Relaxed surfaces of Sc8N5 (R-3m)

Miller indices refer to the conventional cell with roughly a = 3.2 Å, c = 63.6 Å. A slab's termination, or an adsorbate's site, needn't be the most stable one. Unless it was free, the lattice is the bulk crystal's, which may come from another functional.

A (0001) slab with NSc2 beyond the crystal's formula (N6Sc10), relaxed in r2SCAN:
16
Lattice="3.2125 0 0 -1.6063 2.7821 0 0 0 38.5645" pbc="T T F"
Sc 0 0 7.489
N 0 1.855 8.666
Sc 1.606 0.927 9.973
N 0 0 11.347
Sc 0 1.855 12.464
Sc 0 0 15.395
N 0 1.855 16.615
Sc 1.606 0.927 17.834
Sc 0 1.855 20.731
N 1.606 0.927 21.95
Sc 0 0 23.17
Sc 1.606 0.927 26.1
N 0 0 27.217
Sc 0 1.855 28.592
N 1.606 0.927 29.898
Sc 0 0 31.076

A (0001) slab with N3Sc4 beyond the crystal's formula (N8Sc12), relaxed in r2SCAN:
20
Lattice="3.2125 0 0 -1.6063 2.7821 0 0 0 43.5977" pbc="T T F"
Sc 0 0 7.436
N 0 1.855 8.576
Sc 1.606 0.927 9.953
N 0 0 11.232
Sc 0 1.855 12.453
N 1.606 0.927 13.879
Sc 0 0 14.979
Sc 1.606 0.927 17.913
N 0 0 19.132
Sc 0 1.855 20.35
Sc 0 0 23.248
N 0 1.855 24.466
Sc 1.606 0.927 25.685
Sc 0 1.855 28.619
N 1.606 0.927 29.718
Sc 0 0 31.145
N 0 1.855 32.366
Sc 1.606 0.927 33.644
N 0 0 35.022
Sc 0 1.855 36.161

A (0001) slab with N2Sc4 beyond the crystal's formula (N7Sc12), relaxed in r2SCAN:
19
Lattice="3.2125 0 0 -1.6063 2.7821 0 0 0 43.8391" pbc="T T F"
Sc 0 0 7.421
N 0 1.855 8.692
Sc 1.606 0.927 9.869
Sc 0 1.855 12.784
N 1.606 0.927 14.005
Sc 0 0 15.224
Sc 1.606 0.927 18.153
N 0 0 19.266
Sc 0 1.855 20.67
N 1.606 0.927 21.92
Sc 0 0 23.169
N 0 1.855 24.573
Sc 1.606 0.927 25.686
Sc 0 1.855 28.615
N 1.606 0.927 29.834
Sc 0 0 31.055
Sc 1.606 0.927 33.97
N 0 0 35.147
Sc 0 1.855 36.418

A (0001) slab with N4Sc8 beyond the crystal's formula (N9Sc16), relaxed in r2SCAN:
25
Lattice="3.2125 0 0 -1.6063 2.7821 0 0 0 54.7377" pbc="T T F"
Sc 0 0 7.533
N 0 1.855 8.805
Sc 1.606 0.927 9.981
Sc 0 1.855 12.896
N 1.606 0.927 14.118
Sc 0 0 15.339
Sc 1.606 0.927 18.235
N 0 0 19.454
Sc 0 1.855 20.673
Sc 0 0 23.603
N 0 1.855 24.715
Sc 1.606 0.927 26.12
N 0 0 27.369
Sc 0 1.855 28.618
N 1.606 0.927 30.023
Sc 0 0 31.135
Sc 1.606 0.927 34.065
N 0 0 35.284
Sc 0 1.855 36.502
Sc 0 0 39.399
N 0 1.855 40.619
Sc 1.606 0.927 41.842
Sc 0 1.855 44.757
N 1.606 0.927 45.933
Sc 0 0 47.204
